Relaxed structures: Re on GaSb(001)

The contact is strained to fit the semiconductor's face, in one or more orientations, and the learned potential PET-MAD chose the terminations. DFT then relaxed each cell, with the semiconductor's middle held.

A periodic cell with two interfaces (Ga43Re102Sb42), relaxed in r2SCAN:
187
Lattice="4.3361 8.6722 0 -8.6722 8.6722 0 -4.1253 -1.2019 33.8957" pbc="T T T"
Ga -2.168 2.168 0.767
Ga -6.504 6.504 0.767
Ga -2.168 6.504 0.767
Ga 2.168 6.504 0.767
Ga -6.504 10.84 0.767
Ga -2.168 10.84 0.767
Sb -2.168 4.336 2.3
Sb -6.504 8.672 2.3
Sb -2.168 8.672 2.3
Sb 2.168 8.672 2.3
Sb -6.504 13.008 2.3
Sb -2.168 13.008 2.3
Ga -4.336 4.336 3.833
Ga 0 4.336 3.833
Ga -8.672 8.672 3.833
Ga -4.336 8.672 3.833
Ga 0 8.672 3.833
Ga -4.336 13.008 3.833
Sb 0 2.168 5.366
Sb -4.336 6.504 5.366
Sb 0 6.504 5.366
Sb -4.336 10.84 5.366
Sb 0 10.84 5.366
Sb -4.336 15.176 5.366
Ga -6.509 6.461 6.847
Ga -2.156 1.568 6.896
Ga -2.165 6.252 6.86
Ga 2.19 7.397 6.862
Ga -6.516 10.825 6.865
Ga -2.161 10.752 6.854
Sb 0.828 4.498 9.045
Sb -4.763 4.038 9.072
Sb -0.91 8.159 9.102
Sb -4.294 8.536 9.056
Sb -8.314 8.635 9.074
Sb -4.459 12.813 9.053
Ga -1.766 3.105 9.181
Ga -2.506 5.782 9.23
Ga -6.05 15.293 9.206
Ga -6.497 6.354 9.263
Ga 1.713 9.309 9.322
Ga -6.372 10.575 9.262
Ga -2.36 10.749 9.273
Re -2.484 9.104 11.287
Re -6.29 12.183 11.325
Re -0.467 3.999 11.399
Re -3.241 4.505 11.391
Re -6.029 5.024 11.428
Re -1.431 6.597 11.444
Re -4.271 7.071 11.388
Re -7.082 7.607 11.439
Re -9.889 8.107 11.382
Re -0.706 11.185 11.444
Re -4.509 14.242 11.418
Re -2.213 1.995 11.501
Re 1.331 6.033 11.451
Re 0.34 8.623 11.487
Re -5.253 9.611 11.455
Re -8.079 10.14 11.45
Re -3.501 11.694 11.456
Re -1.723 4.994 13.532
Re -4.514 5.503 13.532
Re -7.314 6.028 13.544
Re -2.743 7.555 13.491
Re -5.529 8.057 13.542
Re -8.341 8.58 13.534
Re -0.967 9.578 13.532
Re -3.735 10.097 13.533
Re -6.536 10.629 13.525
Re -1.961 12.141 13.541
Re -4.783 12.672 13.518
Re -7.569 13.157 13.51
Re -5.786 15.209 13.546
Re -2.46 0.401 13.582
Re -0.671 2.456 13.588
Re -3.511 2.952 13.565
Re 0.078 7.025 13.58
Re -0.431 4.061 15.85
Re 1.367 6.09 15.823
Re -1.463 6.602 15.825
Re -4.25 7.1 15.833
Re -7.053 7.619 15.843
Re -5.268 9.655 15.837
Re -8.067 10.171 15.828
Re -0.689 11.184 15.838
Re -3.492 11.695 15.82
Re -4.494 14.253 15.848
Re -2.216 2.014 15.852
Re -3.239 4.562 15.853
Re -6.041 5.064 15.854
Re -9.855 8.13 15.856
Re 0.331 8.648 15.855
Re -2.472 9.142 15.861
Re -6.287 12.212 15.854
Re -2.455 0.417 18.012
Re -0.672 2.456 17.991
Re -3.494 2.973 17.994
Re -6.295 3.49 17.997
Re -1.708 5.017 18.004
Re -4.503 5.53 18.01
Re -7.308 6.039 18.019
Re 0.077 7.049 17.979
Re -2.714 7.563 17.992
Re -5.522 8.073 17.991
Re -8.312 8.586 18.001
Re -0.948 9.615 18.017
Re -3.738 10.129 17.996
Re -6.539 10.624 18.012
Re -4.748 12.664 17.984
Re -7.561 13.175 17.998
Re -5.778 15.218 18
Re 0.353 8.659 20.249
Re -2.231 2.028 20.297
Re -5.02 2.549 20.342
Re -0.455 4.055 20.257
Re -3.232 4.569 20.316
Re -6.032 5.076 20.309
Re -1.43 6.623 20.334
Re -4.233 7.13 20.317
Re -7.043 7.63 20.343
Re -9.831 8.138 20.311
Re -2.472 9.152 20.278
Re -5.269 9.665 20.274
Re -8.083 10.166 20.291
Re -3.471 11.708 20.34
Re -6.266 12.217 20.285
Re -4.492 14.25 20.293
Re -7.309 14.762 20.289
Re -0.927 9.62 22.349
Re -2.492 0.439 22.381
Re -1.707 5.04 22.399
Re -4.489 5.563 22.368
Re -7.293 6.063 22.407
Re 0.127 7.092 22.417
Re -3.718 10.15 22.394
Re -6.517 10.621 22.357
Re -9.331 11.176 22.404
Re -7.594 13.17 22.351
Re -5.775 15.222 22.371
Re -3.461 2.999 22.518
Re -6.286 3.542 22.504
Re -2.743 7.593 22.488
Re -5.451 8.091 22.455
Re -8.348 8.614 22.525
Re -4.783 12.714 22.483
Ga -3.749 1.139 24.591
Ga -4.71 4.015 24.642
Ga -7.683 4.599 24.623
Ga -7.917 10.407 24.554
Ga -5.171 10.774 24.572
Sb -6.334 13.683 24.639
Sb -1.742 3.504 24.721
Sb -1.245 6.642 24.686
Sb -6.945 7.506 24.739
Sb -10.121 8.077 24.733
Sb -2.192 10.391 24.663
Ga -4.051 7.511 24.93
Sb -4.187 5.433 26.844
Sb -4.224 9.562 26.881
Sb -8.401 5.609 27.022
Sb -4.085 0.307 27.1
Sb -8.474 13.403 27.121
Sb -8.417 10.428 27.174
Ga -6.293 5.302 28.53
Ga -1.957 5.302 28.53
Ga -10.629 9.638 28.53
Ga -6.293 9.638 28.53
Ga -1.957 9.638 28.53
Ga -6.293 13.974 28.53
Sb -6.293 3.134 30.063
Sb -1.957 3.134 30.063
Sb -10.629 7.47 30.063
Sb -6.293 7.47 30.063
Sb -1.957 7.47 30.063
Sb -6.293 11.806 30.063
Ga -4.125 3.134 31.596
Ga -8.461 7.47 31.596
Ga -4.125 7.47 31.596
Ga 0.211 7.47 31.596
Ga -8.461 11.806 31.596
Ga -4.125 11.806 31.596
Sb -4.125 0.966 33.129
Sb -8.461 5.302 33.129
Sb -4.125 5.302 33.129
Sb -8.461 9.638 33.129
Sb -4.125 9.638 33.129
Sb -8.461 13.974 33.129

A periodic cell with two interfaces (Ga34Re70Sb32), relaxed in r2SCAN:
136
Lattice="8.6722 0 0 0 8.6722 0 1.9235 2.3369 38.1081" pbc="T T T"
Ga 2.168 2.168 0.766
Ga 6.504 2.168 0.766
Ga 2.168 6.504 0.766
Ga 6.504 6.504 0.766
Sb 2.168 4.336 2.3
Sb 6.504 4.336 2.3
Sb 2.168 8.672 2.3
Sb 6.504 8.672 2.3
Ga 4.336 4.336 3.833
Ga 8.672 4.336 3.833
Ga 4.336 8.672 3.833
Ga 8.672 8.672 3.833
Sb 4.336 2.168 5.366
Sb 8.672 2.168 5.366
Sb 4.336 6.504 5.366
Sb 8.672 6.504 5.366
Ga 6.521 2.097 6.872
Ga 2.169 6.443 6.913
Ga 6.503 6.592 6.887
Ga 2.182 2.277 6.959
Sb 6.608 4.34 8.318
Sb 2.113 8.648 8.391
Sb 6.02 8.7 8.406
Sb 2.333 4.388 8.648
Ga 8.37 8.519 9.518
Ga 8.682 4.601 9.979
Ga 4.696 4.182 10.163
Ga 2.187 7.761 10.939
Sb 4.312 1.607 11.128
Sb 5.494 6.758 11.239
Sb 8.303 2.179 11.267
Ga 8.379 6.708 11.361
Sb 2.665 4.542 12.809
Re 5.548 4.48 12.923
Re 8.437 4.485 12.879
Re 5.603 8.869 13.027
Re 2.728 8.972 13.018
Re 8.503 8.844 13.052
Re 1.213 2.323 13.737
Re 6.978 2.373 13.737
Re 1.223 6.743 13.697
Re 7.02 6.671 13.675
Re 4.164 6.765 13.747
Re 4.174 2.37 13.824
Re 7.043 4.53 15.245
Re 1.186 4.536 15.292
Re 4.204 4.56 15.334
Re 1.234 8.872 15.323
Re 4.173 8.864 15.314
Re 7.044 8.853 15.323
Re 8.474 2.37 16.037
Re 2.679 6.669 16.041
Re 5.608 6.717 16.029
Re 8.492 6.702 16.016
Re 2.674 2.407 16.069
Re 5.609 2.363 16.078
Re 2.678 4.542 17.651
Re 8.488 4.536 17.668
Re 5.579 4.558 17.665
Re 2.704 8.881 17.661
Re 5.585 8.863 17.698
Re 8.479 8.882 17.687
Re 1.25 2.356 18.429
Re 4.143 2.376 18.432
Re 7.037 2.386 18.437
Re 1.245 6.728 18.387
Re 4.134 6.71 18.405
Re 7.04 6.697 18.415
Re 4.14 4.535 20.029
Re 7.039 4.537 20.039
Re 1.245 4.568 20.026
Re 1.245 8.856 20.039
Re 4.136 8.891 20.048
Re 7.043 8.891 20.039
Re 2.69 2.373 20.77
Re 5.594 2.373 20.816
Re 8.485 2.381 20.776
Re 2.698 6.707 20.772
Re 5.6 6.718 20.753
Re 8.488 6.708 20.781
Re 2.69 4.523 22.401
Re 8.482 4.518 22.412
Re 5.58 4.602 22.37
Re 5.591 8.821 22.415
Re 2.681 8.888 22.428
Re 8.485 8.893 22.438
Re 7.03 2.35 23.143
Re 4.088 6.733 23.071
Re 7.085 6.737 23.081
Re 1.258 2.363 23.154
Re 4.133 2.351 23.152
Re 1.258 6.712 23.184
Re 4.15 4.493 24.689
Re 7.005 4.488 24.688
Re 4.143 8.895 24.734
Re 1.251 4.55 24.777
Re 7.021 8.886 24.776
Re 9.915 8.851 24.773
Re 2.729 2.384 25.438
Re 8.454 2.408 25.414
Re 8.404 6.649 25.428
Re 2.765 6.689 25.445
Ga 5.571 6.651 25.362
Re 5.575 2.419 25.464
Sb 2.778 4.538 27.176
Sb 8.334 4.511 27.209
Ga 6.972 7.648 27.434
Ga 7.126 10.147 27.419
Ga 9.823 10.27 27.433
Ga 4.12 7.475 27.585
Sb 9.866 7.611 27.56
Sb 4.168 10.171 27.693
Ga 6.362 2.268 29.632
Ga 5.769 6.765 29.556
Ga 1.907 2.268 29.673
Ga 2.654 6.706 29.758
Sb 6.211 4.535 31.074
Sb 1.956 4.501 31.155
Sb 6.213 8.821 31.227
Sb 1.965 8.817 31.263
Ga 4.091 4.505 32.742
Ga 8.428 4.505 32.742
Ga 4.091 8.841 32.742
Ga 8.428 8.841 32.742
Sb 4.091 2.337 34.275
Sb 8.428 2.337 34.275
Sb 4.091 6.673 34.275
Sb 8.428 6.673 34.275
Ga 1.923 2.337 35.808
Ga 6.26 2.337 35.808
Ga 1.923 6.673 35.808
Ga 6.26 6.673 35.808
Sb 1.923 4.505 37.342
Sb 6.26 4.505 37.342
Sb 1.923 8.841 37.342
Sb 6.26 8.841 37.342

A periodic cell with two interfaces (Ga50Re109Sb42), relaxed in r2SCAN:
201
Lattice="8.6722 0 0 0 13.0083 0 1.2533 0.1575 36.4338" pbc="T T T"
Ga 2.168 2.168 0.766
Ga 6.504 2.168 0.766
Ga 2.168 6.504 0.766
Ga 6.504 6.504 0.766
Ga 2.168 10.84 0.766
Ga 6.504 10.84 0.766
Sb 2.168 4.336 2.3
Sb 6.504 4.336 2.3
Sb 2.168 8.672 2.3
Sb 6.504 8.672 2.3
Sb 2.168 13.008 2.3
Sb 6.504 13.008 2.3
Ga 4.336 4.336 3.833
Ga 8.672 4.336 3.833
Ga 4.336 8.672 3.833
Ga 8.672 8.672 3.833
Ga 4.336 13.008 3.833
Ga 8.672 13.008 3.833
Sb 4.336 2.168 5.366
Sb 8.672 2.168 5.366
Sb 4.336 6.504 5.366
Sb 8.672 6.504 5.366
Sb 4.336 10.84 5.366
Sb 8.672 10.84 5.366
Ga 6.544 2.351 6.915
Ga 6.478 10.732 6.917
Ga 2.106 6.264 6.956
Ga 2.148 11.187 6.98
Ga 2.186 2.24 7.069
Ga 6.571 6.566 7.082
Sb 1.621 8.88 8.741
Sb 6.653 4.4 8.761
Sb 4.162 7.272 8.797
Sb 3.887 0.737 8.866
Ga 6.175 12.131 8.906
Sb 7.958 1.246 9.107
Sb 3.482 4.011 9.112
Ga 1.18 12.163 9.132
Ga 5.992 9.459 9.158
Ga 7.762 7.531 9.319
Ga 1.308 5.825 9.355
Ga 3.609 10.904 9.474
Re 5.824 0.794 10.982
Re 7.956 5.435 10.956
Re 3.66 8.728 11.001
Re 1.445 10.392 11.042
Re 7.951 11.999 11.018
Re 3.642 2.228 11.137
Re 1.459 3.818 11.095
Re 3.279 6.039 11.196
Ga 5.84 7.071 11.161
Re 1.092 7.73 11.242
Re 7.722 2.852 11.306
Re 5.412 4.373 11.281
Re 7.632 9.405 11.29
Re 5.461 11.063 11.268
Re 3.168 12.665 11.337
Ga 1.113 1.222 11.428
Re 1.193 5.706 12.973
Re 5.507 8.924 13.028
Re 3.341 10.553 13.019
Re 7.624 0.759 13.069
Re 5.527 2.503 13.053
Re 3.284 4.045 13.146
Re 7.687 7.331 13.061
Re 1.112 12.152 13.086
Re 2.938 7.832 13.288
Re 5.101 12.768 13.287
Re 7.29 4.689 13.358
Re 0.799 9.493 13.351
Re 7.208 11.054 13.37
Re 2.97 1.367 13.503
Re 0.722 3.017 13.479
Re 4.998 6.107 13.464
Re 0.757 7.358 15.14
Re 5.112 10.653 15.133
Re 0.818 0.935 15.153
Re 7.266 2.525 15.177
Re 5.153 4.174 15.189
Re 2.969 5.825 15.166
Re 7.322 9.05 15.166
Re 2.935 12.217 15.159
Re 4.776 8.007 15.444
Re 6.926 12.88 15.433
Re 4.705 1.425 15.502
Re 2.602 3.156 15.547
Re 9.074 4.73 15.484
Re 6.875 6.315 15.515
Re 2.553 9.546 15.453
Re 9.059 11.208 15.474
Re 2.596 1.011 17.239
Re 9.124 9.139 17.235
Re 6.899 10.735 17.234
Re 4.778 12.397 17.221
Re 9.105 2.644 17.267
Re 6.977 4.305 17.29
Re 4.761 5.888 17.319
Re 2.623 7.507 17.253
Re 2.242 11.354 17.541
Re 6.553 1.606 17.567
Re 4.412 3.246 17.598
Re 2.176 4.809 17.643
Re 8.748 6.48 17.588
Re 6.56 8.063 17.589
Re 4.356 9.654 17.591
Re 8.691 12.938 17.573
Re 4.417 1.133 19.327
Re 8.76 10.858 19.295
Re 6.588 12.524 19.292
Re 2.29 2.786 19.368
Re 8.754 4.404 19.42
Re 6.594 6.024 19.436
Re 4.466 7.655 19.402
Re 2.243 9.226 19.354
Re 6.228 9.808 19.631
Re 4.024 11.429 19.639
Re 8.35 1.728 19.657
Re 6.174 3.319 19.72
Re 1.92 6.592 19.717
Re 8.352 8.162 19.716
Re 1.843 13.053 19.652
Re 4.016 4.94 19.775
Re 8.431 12.657 21.276
Re 4.089 9.37 21.448
Re 1.88 10.965 21.389
Re 6.213 1.217 21.45
Re 1.866 4.469 21.521
Re 8.428 6.136 21.528
Re 4.075 2.869 21.6
Re 6.255 7.766 21.621
Re 3.699 0.199 21.696
Re 1.505 1.811 21.674
Re 5.848 11.493 21.689
Re 5.902 5.068 21.833
Re 1.506 8.326 21.792
Re 8.026 9.933 21.758
Re 7.965 3.359 21.868
Re 3.631 6.638 21.976
Re 8.102 1.278 23.43
Re 3.704 11.24 23.394
Re 1.49 12.741 23.409
Re 3.78 4.611 23.564
Re 1.571 6.258 23.603
Re 8.091 7.909 23.602
Re 5.924 9.666 23.621
Re 5.832 2.808 23.677
Re 5.594 0.168 23.781
Re 1.289 3.461 23.847
Re 7.722 5.192 23.835
Re 3.442 8.597 23.771
Ga 7.728 11.71 23.758
Re 3.266 1.67 23.872
Re 5.536 6.839 23.893
Re 1.217 10.14 23.859
Ga 1.281 1.154 25.566
Sb 7.868 3.039 25.609
Ga 5.313 4.705 25.643
Ga 1.656 8.028 25.574
Sb 7.903 9.727 25.757
Sb 4.934 11.26 25.829
Ga 2.123 11.617 25.786
Sb 2.28 4.949 25.91
Ga 4.954 8.265 25.942
Sb 4.873 1.574 26.038
Sb 7.401 6.744 26.076
Ga 9.226 0.164 27.875
Ga 6.204 4.539 28.044
Ga 2.043 8.687 28.025
Ga 6.611 0.215 28.188
Ga 8.889 4.48 28.314
Ga 4.614 8.806 28.322
Sb 1.24 10.947 29.39
Sb 1.225 2.267 29.469
Sb 5.641 2.358 29.545
Sb 5.587 11.019 29.504
Sb 1.24 6.647 29.556
Sb 5.577 6.661 29.575
Ga 3.421 2.326 31.068
Ga 7.757 2.326 31.068
Ga 3.421 6.662 31.068
Ga 7.757 6.662 31.068
Ga 3.421 10.998 31.068
Ga 7.757 10.998 31.068
Sb 3.421 0.157 32.601
Sb 7.757 0.157 32.601
Sb 3.421 4.494 32.601
Sb 7.757 4.494 32.601
Sb 3.421 8.83 32.601
Sb 7.757 8.83 32.601
Ga 1.253 0.158 34.134
Ga 5.589 0.158 34.134
Ga 1.253 4.494 34.134
Ga 5.589 4.494 34.134
Ga 1.253 8.83 34.134
Ga 5.589 8.83 34.134
Sb 1.253 2.326 35.667
Sb 5.589 2.326 35.667
Sb 1.253 6.662 35.667
Sb 5.589 6.662 35.667
Sb 1.253 10.998 35.667
Sb 5.589 10.998 35.667

A periodic cell with two interfaces (Ga37Re88Sb35), relaxed in r2SCAN:
160
Lattice="4.3361 8.6722 0 -8.6722 4.3361 0 4.3674 -0.895 35.0234" pbc="T T T"
Ga -2.168 2.168 0.766
Ga -6.504 6.504 0.766
Ga -2.168 6.504 0.766
Ga 2.168 6.504 0.766
Ga -2.168 10.84 0.766
Sb -6.504 4.336 2.3
Sb -2.168 4.336 2.3
Sb 2.168 4.336 2.3
Sb -2.168 8.672 2.3
Sb 2.168 8.672 2.3
Ga -4.336 4.336 3.833
Ga 0 4.336 3.833
Ga -4.336 8.672 3.833
Ga 0 8.672 3.833
Ga 4.336 8.672 3.833
Sb 0 2.168 5.366
Sb -4.336 6.504 5.366
Sb 0 6.504 5.366
Sb -4.336 10.84 5.366
Sb 0 10.84 5.366
Ga -6.513 6.512 6.872
Ga -2.148 6.892 6.878
Ga -2.215 10.951 6.942
Ga -2.138 2.085 6.985
Ga 2.153 6.439 7.001
Sb 1.663 8.511 8.736
Sb 1.522 4.363 8.787
Sb -3.134 5.279 8.937
Sb 4.889 8.104 8.899
Sb -3.038 9.252 8.877
Ga -1.285 3.192 9.026
Ga -0.919 7.512 9.034
Ga -6.072 5.752 9.098
Ga -0.832 11.626 11.032
Re 3.144 8.18 11.14
Re 2.096 2.976 11.204
Re -2.578 3.805 11.24
Re 0.043 4.668 11.166
Re -1.981 6.433 11.233
Re 0.61 7.272 11.215
Re -1.408 9.09 11.221
Re -3.451 10.823 11.203
Re 1.497 0.347 11.28
Re -0.507 2.065 11.272
Re -4.558 5.514 11.283
Re 2.634 5.546 11.252
Re -4.021 8.153 11.262
Re 1.152 9.929 11.264
Re 0.535 3.23 13.348
Re 1.672 8.436 13.334
Re -0.058 0.599 13.393
Re 2.554 1.5 13.445
Re -2.039 2.358 13.429
Re 3.121 4.099 13.38
Re -1.494 4.971 13.364
Re 1.092 5.834 13.362
Re -3.512 6.697 13.398
Re 3.696 6.718 13.388
Re -0.926 7.579 13.368
Re -2.963 9.288 13.352
Re -4.1 4.074 13.461
Re -0.351 10.195 13.486
Re -2.353 11.883 13.472
Re 1.489 0.346 15.707
Re -0.515 2.087 15.719
Re -2.556 3.824 15.711
Re 0.041 4.679 15.723
Re -4.575 5.557 15.704
Re 2.642 5.554 15.693
Re -1.966 6.427 15.718
Re 5.245 6.418 15.687
Re 0.622 7.29 15.712
Re -4.01 8.155 15.746
Re 3.211 8.158 15.748
Re -1.415 9.019 15.689
Re 1.207 9.886 15.682
Re 2.068 2.957 15.762
Re -0.818 11.653 15.8
Re -0.328 10.14 17.835
Re 2.56 1.491 17.904
Re -2.065 2.359 17.92
Re -1.486 4.964 17.924
Re 1.111 5.826 17.881
Re -3.521 6.679 17.931
Re 3.704 6.683 17.897
Re 4.305 9.295 17.938
Re 0.54 3.22 17.976
Re -4.081 4.092 17.989
Re 3.134 4.092 17.965
Re -0.914 7.558 17.964
Re 1.684 8.419 17.971
Re -2.934 9.295 17.962
Re -2.369 11.89 17.975
Re 0.616 7.264 20.238
Re 3.235 8.146 20.229
Re -1.396 9.027 20.18
Re 1.186 9.896 20.168
Re -0.808 11.581 20.169
Re 1.521 0.344 20.288
Re -0.55 2.057 20.272
Re 2.077 2.922 20.307
Re -2.529 3.83 20.308
Re 4.671 3.789 20.253
Re 0.027 4.688 20.252
Re -4.604 5.537 20.346
Re 2.637 5.541 20.271
Re -1.999 6.409 20.304
Re 5.212 6.405 20.266
Re 1.668 8.463 22.336
Re -2.087 2.322 22.45
Re 0.513 3.199 22.351
Re -4.117 4.074 22.394
Re 3.146 4.124 22.395
Re 3.638 6.718 22.42
Re 6.35 7.524 22.379
Re -0.927 7.562 22.403
Re -2.913 9.252 22.386
Re 4.328 9.266 22.397
Re -1.492 4.973 22.494
Re 1.097 5.758 22.472
Re -3.527 6.655 22.463
Ga -0.33 10.149 22.607
Re 2.533 1.511 22.669
Ga 5.127 6.335 24.51
Ga 1.047 7.165 24.555
Sb 2.883 9.3 24.689
Sb 2.158 3.394 24.827
Sb -2.414 7.949 24.836
Sb 2.58 -0.14 24.859
Sb -2.039 3.766 24.891
Ga 0.056 3.42 26.525
Ga -4.132 3.514 26.533
Ga 4.541 7.79 26.493
Ga 4.233 3.429 26.591
Ga -0.142 7.728 26.571
Sb 0.028 9.958 28.038
Sb 0.064 1.257 28.109
Sb 4.379 1.278 28.144
Sb 0.009 5.577 28.129
Sb 4.346 5.623 28.129
Ga 2.199 1.273 29.658
Ga -2.137 5.609 29.658
Ga 2.199 5.609 29.658
Ga 6.535 5.609 29.658
Ga 2.199 9.945 29.658
Sb -2.137 3.441 31.191
Sb 2.199 3.441 31.191
Sb -2.137 7.777 31.191
Sb 2.199 7.777 31.191
Sb 6.535 7.777 31.191
Ga -4.305 3.441 32.724
Ga 0.031 3.441 32.724
Ga 4.367 3.441 32.724
Ga 0.031 7.777 32.724
Ga 4.367 7.777 32.724
Sb 0.031 1.273 34.257
Sb 4.367 1.273 34.257
Sb 0.031 5.609 34.257
Sb 4.367 5.609 34.257
Sb 0.031 9.945 34.257
